Relaxed structures from a DFT study of As on B's site in free-standing monolayer h-BN

They can include metastable forms and reference structures, such as a clean host or a free molecule. Learned potentials proposed many of the starting structures, and made any amorphous part.

A slab (AsB80N81, charge +2), relaxed in HSE06:
162
Lattice="22.4557 0 0 -11.2278 19.4472 0 0 0 16" pbc="T T F"
N -2.495 10.084 7.141
N 0 10.083 7.137
N 2.495 10.084 7.142
B -3.744 10.805 7.143
B -1.246 10.804 7.129
B 1.247 10.802 7.13
B 3.742 10.805 7.146
N -3.743 12.244 7.141
N -1.248 12.244 7.117
N 1.248 12.244 7.119
N 3.743 12.244 7.144
B -2.496 12.963 7.129
B -0.001 12.966 7.115
B 2.497 12.965 7.132
N -2.495 14.405 7.137
N 0 14.405 7.119
N 2.495 14.405 7.14
B -1.246 15.126 7.13
B 1.247 15.124 7.132
N -1.248 16.566 7.143
N 1.247 16.566 7.145
B -0.001 17.288 7.146
B 7.489 0.002 7.247
B 9.983 0.001 7.176
B 12.474 -0.001 7.178
N 9.98 1.441 7.185
N 12.476 1.441 7.187
B 8.733 2.16 7.215
B 11.227 2.163 7.181
B 13.724 2.162 7.217
N 8.733 3.602 7.21
N 11.228 3.602 7.181
N 13.723 3.601 7.211
B 7.486 4.324 7.237
B 9.983 4.322 7.187
B 12.475 4.32 7.188
B 14.968 4.323 7.238
N 7.486 5.762 7.21
N 9.981 5.762 7.181
N 12.475 5.762 7.181
N 14.97 5.762 7.21
B -3.747 6.487 7.247
B 3.745 6.487 7.247
B 6.24 6.483 7.214
B 8.733 6.48 7.187
B 11.227 6.484 7.177
B 13.725 6.483 7.187
B 16.216 6.481 7.214
N -3.744 7.924 7.19
N -1.248 7.923 7.198
N 1.248 7.924 7.198
N 3.744 7.924 7.191
N 6.238 7.923 7.184
N 8.733 7.923 7.181
N 11.228 7.923 7.181
N 13.723 7.922 7.18
N 16.218 7.922 7.184
B -4.989 8.644 7.174
B -2.496 8.642 7.173
B -0.001 8.645 7.175
B 2.497 8.644 7.174
B 4.991 8.642 7.175
B 7.485 8.644 7.18
B 9.983 8.643 7.188
B 12.475 8.641 7.187
B 14.969 8.644 7.179
N -4.99 10.083 7.157
N 4.991 10.083 7.159
N 7.486 10.083 7.185
N 9.981 10.083 7.211
N 12.475 10.083 7.21
N 14.97 10.084 7.183
B 6.24 10.803 7.177
B 8.733 10.802 7.216
B 11.227 10.803 7.238
B 13.724 10.803 7.214
B 16.217 10.801 7.174
N -6.237 12.243 7.191
N 6.238 12.243 7.194
B -7.485 12.961 7.247
B -4.988 12.964 7.173
B 4.989 12.962 7.177
N -4.99 14.405 7.197
N 4.99 14.404 7.202
B -3.743 15.127 7.175
B 3.741 15.126 7.179
N -3.742 16.566 7.198
N 3.742 16.566 7.203
B -2.494 17.285 7.175
B 2.496 17.287 7.178
N -2.493 18.727 7.192
N 0 18.727 7.16
N 2.494 18.727 7.195
B 14.965 0.002 7.251
N 7.485 1.441 7.258
N 14.971 1.441 7.262
B 6.242 2.163 7.328
B 16.214 2.161 7.331
N 6.239 3.602 7.301
N 16.217 3.602 7.303
B 4.994 4.322 7.329
B 17.463 4.324 7.33
N -2.498 5.768 7.301
N 0 5.766 7.326
N 2.499 5.768 7.3
N 4.991 5.762 7.258
N 17.465 5.761 7.259
B -1.248 6.487 7.272
B 1.249 6.485 7.272
N 8.733 12.243 7.261
N 11.228 12.243 7.303
N 13.722 12.244 7.258
B 7.483 12.961 7.25
B 9.982 12.961 7.331
B 12.475 12.96 7.329
N -7.482 14.4 7.299
N 7.482 14.4 7.304
B -6.235 15.121 7.271
B 6.237 15.122 7.276
N -6.234 16.564 7.324
N 6.234 16.564 7.331
B -4.984 17.286 7.271
B 4.985 17.285 7.277
N -4.984 18.727 7.299
N 4.983 18.727 7.305
B 5.008 0.001 7.414
B 17.449 0.002 7.419
N 4.994 1.442 7.436
N 17.462 1.442 7.439
N 3.746 3.603 7.437
N 18.71 3.603 7.438
B 2.506 4.336 7.416
B 19.95 4.335 7.417
N 9.98 14.401 7.44
N 12.476 14.401 7.438
B -8.724 15.109 7.415
B 8.725 15.109 7.42
B 3.752 2.167 7.546
B 18.703 2.167 7.548
N -1.257 3.624 7.531
N 1.257 3.624 7.53
B 0 4.338 7.466
B 11.227 15.114 7.549
N -8.718 16.547 7.526
N 8.718 16.546 7.533
B -7.472 17.279 7.462
B 7.471 17.279 7.469
N -7.461 18.724 7.525
N 7.461 18.724 7.532
N 2.507 1.447 7.77
N 19.949 1.447 7.772
B -1.273 2.217 7.783
B 1.274 2.216 7.782
N 11.228 16.553 7.772
B -9.945 17.236 7.779
B 9.946 17.236 7.783
B -8.671 19.442 7.778
B 8.671 19.442 7.784
N 0.001 1.584 8.027
N -9.855 18.655 8.023
N 9.856 18.655 8.027
As 0.001 0 8.885

A slab (AsB80N81, charge -1, net moment 1 μB), relaxed in r2SCAN+rVV10:
162
Lattice="22.4948 0 0 -11.2474 19.4811 0 0 0 16" pbc="T T F"
B 9.998 0.001 7.139
B 12.497 0.001 7.143
N -1.25 7.935 7.142
N 1.25 7.935 7.137
N 3.75 7.936 7.14
N 6.249 7.936 7.148
B -4.999 8.658 7.145
B -2.5 8.657 7.129
B 0 8.657 7.12
B 2.5 8.657 7.121
B 5 8.658 7.133
N -4.999 10.101 7.121
N -2.5 10.1 7.094
N 0 10.1 7.082
N 2.5 10.1 7.087
N 5 10.101 7.111
N 7.499 10.101 7.149
B -6.249 10.822 7.142
B -3.75 10.822 7.102
B -1.25 10.822 7.08
B 1.25 10.822 7.077
B 3.75 10.822 7.096
B 6.249 10.822 7.134
N -6.249 12.265 7.147
N -3.75 12.266 7.092
N -1.25 12.265 7.064
N 1.25 12.266 7.063
N 3.75 12.266 7.088
N 6.249 12.265 7.142
B -5 12.987 7.125
B -2.5 12.987 7.079
B 0 12.987 7.063
B 2.5 12.987 7.077
B 5 12.987 7.123
N -5 14.431 7.137
N -2.5 14.431 7.081
N 0 14.431 7.064
N 2.501 14.431 7.082
N 5 14.431 7.139
B -3.75 15.152 7.118
B -1.25 15.152 7.078
B 1.25 15.152 7.079
B 3.75 15.152 7.121
N -3.75 16.596 7.136
N -1.25 16.596 7.09
N 1.25 16.596 7.092
N 3.75 16.596 7.142
B -2.5 17.317 7.123
B 0 17.317 7.1
B 2.5 17.317 7.128
N -2.499 18.76 7.143
N 0 18.76 7.118
B 7.5 0.001 7.199
B 14.995 0.001 7.21
N 7.497 1.444 7.217
N 9.997 1.443 7.154
N 12.498 1.443 7.159
N 14.998 1.444 7.23
B 8.747 2.165 7.186
B 11.248 2.165 7.159
B 13.748 2.165 7.195
N 8.748 3.608 7.186
N 11.248 3.608 7.165
N 13.747 3.608 7.196
B 7.498 4.329 7.212
B 9.998 4.329 7.172
B 12.497 4.329 7.178
B 14.996 4.329 7.225
N -2.501 5.774 7.249
N 2.501 5.773 7.239
N 4.999 5.771 7.216
N 7.498 5.772 7.184
N 9.998 5.772 7.167
N 12.497 5.772 7.172
N 14.997 5.772 7.197
N 17.496 5.771 7.231
B -3.751 6.494 7.211
B -1.25 6.494 7.214
B 1.25 6.494 7.209
B 3.751 6.494 7.198
B 6.249 6.493 7.182
B 8.748 6.493 7.17
B 11.247 6.494 7.169
B 13.747 6.493 7.179
B 16.246 6.493 7.197
N -3.75 7.936 7.152
N 8.748 7.937 7.159
N 11.247 7.937 7.168
N 13.747 7.936 7.167
N 16.246 7.936 7.161
B 7.499 8.658 7.152
B 9.998 8.658 7.171
B 12.497 8.658 7.175
B 14.996 8.658 7.162
N 9.998 10.101 7.187
N 12.497 10.101 7.19
N 14.996 10.101 7.157
B 8.749 10.823 7.185
B 11.247 10.822 7.216
B 13.746 10.823 7.19
N 8.749 12.267 7.219
N 13.746 12.266 7.222
B -7.498 12.985 7.203
B 7.498 12.986 7.201
N -7.498 14.428 7.24
N 7.498 14.428 7.242
B -6.249 15.151 7.208
B 6.249 15.151 7.211
N -6.248 16.595 7.249
B -4.998 17.317 7.206
B 4.999 17.317 7.215
N -4.996 18.76 7.237
N 2.5 18.76 7.151
N 4.997 18.76 7.249
B 6.248 2.165 7.29
B 16.247 2.165 7.305
N 6.249 3.608 7.267
N 16.246 3.608 7.282
B 4.999 4.328 7.29
B 17.495 4.328 7.305
N 0 5.772 7.255
N 11.247 12.265 7.271
B 9.999 12.987 7.294
B 12.496 12.987 7.295
N 6.248 16.595 7.256
B 5.008 0.001 7.355
B 17.487 0.001 7.367
N 5 1.444 7.389
N 17.495 1.444 7.404
N 3.751 3.608 7.39
N 18.744 3.608 7.404
B -2.505 4.336 7.366
B 0 4.335 7.391
B 2.505 4.336 7.357
N 9.999 14.428 7.394
N 12.496 14.428 7.393
B -8.745 15.144 7.357
B 8.745 15.144 7.36
B -7.493 17.313 7.386
B 7.493 17.313 7.393
N -7.483 18.759 7.449
B 3.752 2.166 7.506
B 18.743 2.166 7.519
N -1.257 3.621 7.458
N 1.257 3.621 7.453
B 11.248 15.149 7.51
N -8.739 16.582 7.45
N 8.74 16.582 7.455
N 7.483 18.759 7.459
N 2.511 1.449 7.734
N 19.985 1.449 7.743
B -1.262 2.205 7.738
B 1.263 2.205 7.733
N 11.248 16.582 7.736
B -9.968 17.284 7.732
B 9.969 17.284 7.736
B -8.706 19.472 7.731
B 8.706 19.472 7.739
N 0.001 1.58 8.001
N -9.878 18.691 7.997
N 9.879 18.69 8.002
As 0.002 -0.001 8.937

A slab (AsB80N81, charge -2), relaxed in r2SCAN+rVV10:
162
Lattice="22.4948 0 0 -11.2474 19.4811 0 0 0 16" pbc="T T F"
B 9.999 0.001 7.143
B 12.498 0.001 7.137
N -3.749 7.937 7.142
N -1.249 7.936 7.139
N 1.251 7.936 7.143
N 16.247 7.936 7.147
B -4.998 8.658 7.131
B -2.499 8.658 7.12
B 0.001 8.657 7.118
B 2.501 8.658 7.127
B 5.001 8.658 7.142
B 14.997 8.659 7.148
N -4.998 10.101 7.111
N -2.499 10.101 7.088
N 0.001 10.1 7.081
N 2.501 10.101 7.092
N 5.001 10.101 7.118
N 14.997 10.102 7.147
B -6.248 10.823 7.131
B -3.749 10.823 7.093
B -1.249 10.822 7.074
B 1.251 10.822 7.075
B 3.751 10.823 7.097
B 6.25 10.823 7.136
N -6.248 12.266 7.141
N -3.749 12.266 7.088
N -1.249 12.266 7.061
N 1.251 12.266 7.061
N 3.751 12.266 7.088
N 6.25 12.266 7.144
B -4.999 12.988 7.12
B -2.499 12.988 7.074
B 0.001 12.988 7.058
B 2.501 12.988 7.073
B 5.001 12.988 7.121
N -4.999 14.432 7.139
N -2.499 14.431 7.081
N 0.001 14.431 7.061
N 2.501 14.431 7.078
N 5.001 14.431 7.139
B -3.749 15.153 7.119
B -1.249 15.153 7.076
B 1.251 15.153 7.073
B 3.751 15.153 7.116
N -3.749 16.596 7.143
N -1.249 16.596 7.092
N 1.251 16.596 7.089
N 3.751 16.596 7.139
B -2.499 17.318 7.127
B 0.001 17.318 7.097
B 2.501 17.318 7.121
N 0.001 18.761 7.119
N 2.501 18.761 7.145
B 7.501 0.001 7.211
B 14.996 0.001 7.201
N 7.498 1.444 7.234
N 9.998 1.444 7.161
N 12.499 1.444 7.155
N 14.999 1.444 7.22
B 8.748 2.165 7.197
B 11.249 2.165 7.159
B 13.749 2.165 7.185
N 8.749 3.608 7.2
N 11.249 3.608 7.167
N 13.748 3.608 7.187
B 7.499 4.33 7.227
B 9.999 4.33 7.178
B 12.498 4.33 7.17
B 14.998 4.329 7.21
N -2.5 5.774 7.241
N 5 5.771 7.234
N 7.499 5.772 7.2
N 9.999 5.773 7.173
N 12.498 5.773 7.166
N 14.998 5.772 7.183
N 17.497 5.771 7.217
B -3.749 6.494 7.197
B -1.249 6.494 7.209
B 1.252 6.494 7.214
B 3.752 6.495 7.211
B 6.25 6.493 7.196
B 8.749 6.494 7.177
B 11.249 6.494 7.166
B 13.748 6.494 7.166
B 16.248 6.493 7.18
N 3.751 7.937 7.153
N 6.25 7.936 7.161
N 8.749 7.937 7.166
N 11.249 7.937 7.166
N 13.748 7.937 7.156
B 7.5 8.659 7.158
B 9.999 8.659 7.17
B 12.498 8.659 7.166
N 7.5 10.102 7.154
N 9.999 10.102 7.186
N 12.498 10.102 7.183
B 8.75 10.824 7.184
B 11.248 10.824 7.209
B 13.747 10.824 7.179
N 8.75 12.267 7.22
N 13.747 12.267 7.216
B -7.497 12.987 7.197
B 7.499 12.986 7.201
N -7.497 14.429 7.241
N 7.499 14.428 7.245
B -6.248 15.152 7.209
B 6.25 15.152 7.212
B -4.998 17.318 7.214
B 5 17.317 7.212
N -2.498 18.761 7.153
N 4.997 18.761 7.246
B 6.249 2.166 7.307
B 16.248 2.165 7.292
N 6.25 3.608 7.287
N 16.247 3.608 7.268
B 5 4.329 7.307
B 17.497 4.328 7.29
N 0.001 5.773 7.257
N 2.503 5.774 7.252
N 11.248 12.266 7.268
B 10 12.988 7.291
B 12.497 12.988 7.289
N -6.247 16.595 7.257
N 6.249 16.595 7.262
N -4.995 18.761 7.252
B 5.008 0.002 7.368
B 17.488 0.001 7.363
N 5.001 1.445 7.407
N 17.496 1.445 7.396
N 3.752 3.608 7.407
N 18.745 3.608 7.393
B -2.503 4.336 7.358
B 0.001 4.335 7.392
B 2.506 4.336 7.368
N 9.999 14.429 7.396
N 12.497 14.429 7.393
B -8.744 15.145 7.357
B 8.746 15.144 7.363
B -7.492 17.314 7.392
B 7.493 17.313 7.398
B 3.753 2.166 7.52
B 18.744 2.166 7.51
N -1.256 3.622 7.456
N 1.258 3.622 7.461
B 11.248 15.15 7.51
N -8.739 16.582 7.456
N 8.74 16.582 7.463
N -7.481 18.759 7.461
N 7.483 18.759 7.463
N 2.511 1.45 7.745
N 19.985 1.45 7.74
B -1.262 2.205 7.736
B 1.263 2.206 7.739
N 11.248 16.582 7.74
B -9.968 17.285 7.736
B 9.97 17.285 7.739
B -8.705 19.472 7.739
B 8.707 19.472 7.739
N 0.001 1.581 8.003
N -9.878 18.691 8.003
N 9.879 18.691 8.005
As 0.001 0 8.942

A slab (AsB80N81, charge +1, net moment 1 μB), relaxed in rev-vdW-DF2:
162
Lattice="22.5838 0 0 -11.2919 19.5581 0 0 0 16" pbc="T T F"
B 10.038 0.001 7.149
N -3.765 7.968 7.15
N -1.255 7.967 7.131
N 1.255 7.967 7.13
N 3.765 7.968 7.147
B -5.019 8.692 7.148
B -2.51 8.692 7.119
B 0 8.691 7.108
B 2.51 8.692 7.118
B 5.019 8.692 7.146
N -5.019 10.141 7.125
N -2.51 10.141 7.087
N 0 10.14 7.074
N 2.51 10.141 7.087
N 5.019 10.141 7.124
B -6.274 10.865 7.149
B -3.765 10.865 7.098
B -1.255 10.865 7.069
B 1.255 10.865 7.069
B 3.765 10.865 7.097
B 6.274 10.865 7.148
N -3.765 12.314 7.088
N -1.255 12.314 7.057
N 1.255 12.314 7.057
N 3.765 12.314 7.089
B -5.019 13.039 7.121
B -2.51 13.039 7.07
B 0 13.039 7.054
B 2.51 13.039 7.071
B 5.019 13.039 7.122
N -5.02 14.488 7.134
N -2.51 14.488 7.076
N 0 14.488 7.058
N 2.51 14.488 7.077
N 5.02 14.488 7.136
B -3.765 15.212 7.111
B -1.255 15.212 7.071
B 1.255 15.212 7.072
B 3.765 15.212 7.113
N -3.765 16.662 7.134
N -1.255 16.661 7.09
N 1.255 16.661 7.091
N 3.765 16.662 7.136
B -2.51 17.386 7.122
B 0 17.386 7.1
B 2.51 17.386 7.123
N 0 18.834 7.127
B 7.53 0.001 7.204
B 12.546 0.001 7.15
B 15.054 0.001 7.207
N 7.527 1.449 7.232
N 10.037 1.449 7.176
N 12.547 1.449 7.177
N 15.057 1.449 7.235
B 8.782 2.174 7.206
B 11.292 2.173 7.183
B 13.802 2.174 7.209
N 8.783 3.622 7.218
N 11.292 3.622 7.2
N 13.801 3.622 7.22
B 7.528 4.346 7.237
B 10.037 4.346 7.208
B 12.546 4.346 7.21
B 15.056 4.346 7.24
N -2.511 5.797 7.236
N 0 5.796 7.242
N 2.512 5.797 7.234
N 5.019 5.794 7.229
N 7.528 5.795 7.217
N 10.037 5.795 7.21
N 12.547 5.795 7.212
N 15.056 5.795 7.22
N 17.565 5.794 7.233
B -3.766 6.52 7.204
B -1.255 6.519 7.199
B 1.256 6.519 7.198
B 3.766 6.52 7.201
B 6.273 6.519 7.204
B 8.783 6.519 7.207
B 11.292 6.519 7.21
B 13.801 6.519 7.21
B 16.31 6.519 7.207
N 6.274 7.968 7.173
N 8.783 7.968 7.199
N 11.292 7.968 7.212
N 13.801 7.968 7.201
N 16.31 7.968 7.176
B 7.528 8.692 7.181
B 10.037 8.692 7.209
B 12.546 8.692 7.21
B 15.056 8.692 7.183
N 7.529 10.141 7.176
N 10.037 10.141 7.22
N 12.546 10.141 7.22
N 15.055 10.141 7.176
B 8.783 10.866 7.208
B 11.292 10.865 7.24
B 13.801 10.866 7.208
N -6.274 12.314 7.151
N 6.274 12.314 7.152
N 8.784 12.315 7.234
N 13.8 12.315 7.234
B -7.528 13.037 7.206
B 7.528 13.037 7.207
N -7.527 14.485 7.239
N 7.527 14.485 7.241
B -6.274 15.211 7.202
B 6.274 15.211 7.204
N -6.273 16.66 7.246
N 6.273 16.66 7.248
B -5.018 17.386 7.202
B 5.018 17.386 7.204
N -5.016 18.835 7.238
N -2.509 18.835 7.151
N 2.509 18.835 7.153
N 5.016 18.835 7.241
B 6.273 2.174 7.298
B 16.311 2.174 7.302
N 6.274 3.622 7.282
N 16.31 3.622 7.286
B 5.019 4.346 7.296
B 17.565 4.346 7.3
B 2.515 4.354 7.348
N 11.292 12.314 7.287
B 10.038 13.038 7.302
B 12.546 13.038 7.302
B 5.028 0.001 7.351
B 17.556 0.001 7.354
N 5.02 1.45 7.389
N 17.564 1.45 7.392
N -1.262 3.637 7.444
N 1.262 3.637 7.443
N 3.766 3.622 7.387
N 18.818 3.622 7.391
B -2.515 4.354 7.35
B 0 4.353 7.376
N 10.038 14.486 7.393
N 12.546 14.486 7.393
B -8.779 15.203 7.353
B 8.779 15.203 7.354
N -8.773 16.647 7.447
N 8.774 16.647 7.448
B -7.522 17.382 7.38
B 7.522 17.382 7.382
N -7.511 18.833 7.446
N 7.511 18.833 7.447
B 3.767 2.175 7.5
B 18.817 2.175 7.503
B 11.292 15.209 7.504
N 2.52 1.455 7.723
N 20.064 1.455 7.725
B -1.269 2.215 7.723
B 1.269 2.216 7.722
N 11.292 16.648 7.726
B -10.008 17.352 7.725
B 10.008 17.352 7.725
B -8.739 19.55 7.724
B 8.739 19.55 7.724
N 0 1.591 7.99
N -9.914 18.763 7.993
N 9.915 18.763 7.991
As 0 0.001 8.946

A slab (AsB80N81), relaxed in rev-vdW-DF2:
162
Lattice="22.5838 0 0 -11.2919 19.5581 0 0 0 16" pbc="T T F"
N -1.255 12.314 7.047
N 1.255 12.314 7.048
B 0 13.039 7.044
N 0 14.488 7.046
B 10.037 0 7.123
B 12.547 0 7.123
N 10.037 1.449 7.142
N 12.547 1.449 7.141
B 11.292 2.173 7.142
N -3.765 7.968 7.135
N -1.255 7.967 7.129
N 1.255 7.967 7.13
N 3.765 7.968 7.138
N 6.273 7.967 7.145
N 13.801 7.968 7.15
N 16.31 7.967 7.141
B -5.019 8.692 7.124
B -2.51 8.692 7.111
B 0 8.691 7.107
B 2.51 8.692 7.113
B 5.019 8.692 7.127
B 7.528 8.692 7.145
B 15.056 8.692 7.141
N -5.019 10.141 7.102
N -2.51 10.14 7.077
N 0 10.14 7.069
N 2.51 10.14 7.079
N 5.019 10.141 7.106
N 7.529 10.141 7.143
N 15.055 10.141 7.14
B -6.274 10.865 7.122
B -3.765 10.865 7.082
B -1.255 10.865 7.061
B 1.255 10.865 7.062
B 3.764 10.865 7.085
B 6.274 10.865 7.125
N -6.274 12.314 7.132
N -3.765 12.314 7.075
N 3.765 12.314 7.077
N 6.274 12.314 7.134
B -5.02 13.039 7.108
B -2.51 13.039 7.06
B 2.51 13.039 7.061
B 5.019 13.039 7.109
N -5.02 14.488 7.125
N -2.51 14.488 7.065
N 2.51 14.488 7.066
N 5.02 14.488 7.126
B -3.765 15.212 7.102
B -1.255 15.212 7.059
B 1.255 15.212 7.059
B 3.765 15.212 7.103
N -3.765 16.661 7.126
N -1.255 16.661 7.075
N 1.255 16.661 7.074
N 3.765 16.661 7.125
B -2.51 17.386 7.108
B 0 17.386 7.081
B 2.51 17.386 7.108
N -2.509 18.834 7.133
N 0 18.834 7.102
N 2.509 18.834 7.132
B 7.529 0.001 7.191
B 15.055 0.001 7.189
N 7.527 1.449 7.213
N 15.057 1.449 7.211
B 8.782 2.173 7.176
B 13.802 2.173 7.174
N 8.782 3.622 7.18
N 11.292 3.622 7.151
N 13.801 3.622 7.178
B 7.528 4.346 7.207
B 10.037 4.346 7.16
B 12.547 4.346 7.159
B 15.056 4.346 7.204
N -2.511 5.797 7.235
N 0 5.796 7.248
N 2.511 5.797 7.236
N 5.019 5.794 7.215
N 7.528 5.795 7.181
N 10.037 5.795 7.157
N 12.547 5.795 7.156
N 15.056 5.795 7.178
N 17.565 5.793 7.212
B -3.765 6.52 7.192
B -1.255 6.519 7.2
B 1.255 6.519 7.201
B 3.765 6.52 7.194
B 6.273 6.518 7.178
B 8.782 6.519 7.161
B 11.292 6.519 7.154
B 13.801 6.519 7.159
B 16.311 6.518 7.175
N 8.783 7.968 7.152
N 11.292 7.968 7.156
B 10.037 8.693 7.159
B 12.546 8.693 7.158
N 10.037 10.141 7.178
N 12.546 10.141 7.176
B 8.783 10.866 7.175
B 11.292 10.866 7.203
B 13.8 10.866 7.173
N 8.784 12.315 7.211
N 13.8 12.315 7.209
B -7.528 13.037 7.188
B 7.528 13.037 7.19
N -7.528 14.485 7.231
N 7.527 14.485 7.231
B -6.274 15.211 7.196
B 6.274 15.211 7.196
N -6.273 16.66 7.244
N 6.273 16.66 7.243
B -5.019 17.386 7.197
B 5.019 17.386 7.196
N -5.016 18.835 7.233
N 5.016 18.835 7.231
B 17.557 0.001 7.349
B 6.272 2.174 7.287
B 16.311 2.174 7.285
N 6.274 3.622 7.266
N 16.31 3.622 7.264
B 5.019 4.345 7.288
B 17.565 4.345 7.285
N 11.292 12.314 7.261
B 10.038 13.039 7.283
B 12.546 13.039 7.282
B -8.78 15.204 7.348
B 8.779 15.204 7.348
B 5.027 0.001 7.351
N 5.02 1.45 7.389
N 17.564 1.45 7.387
N -1.262 3.636 7.45
N 3.766 3.622 7.39
N 18.818 3.622 7.388
B -2.515 4.353 7.352
B 0 4.353 7.383
B 2.515 4.353 7.353
N 10.038 14.485 7.385
N 12.546 14.485 7.385
N -8.774 16.647 7.447
N 8.774 16.647 7.446
B -7.522 17.382 7.38
B 7.522 17.382 7.379
N -7.512 18.833 7.449
N 7.512 18.833 7.447
B 3.766 2.174 7.506
B 18.817 2.174 7.504
N 1.262 3.636 7.45
B 11.292 15.209 7.501
N 2.521 1.455 7.734
N 20.062 1.455 7.734
B -1.268 2.214 7.732
B 1.268 2.214 7.733
N 11.292 16.647 7.73
B -10.008 17.352 7.73
B 10.008 17.352 7.729
B -8.74 19.549 7.732
B 8.74 19.549 7.731
N 0 1.592 8.003
N -9.913 18.762 8.002
N 9.913 18.762 8.001
As 0 0 8.956
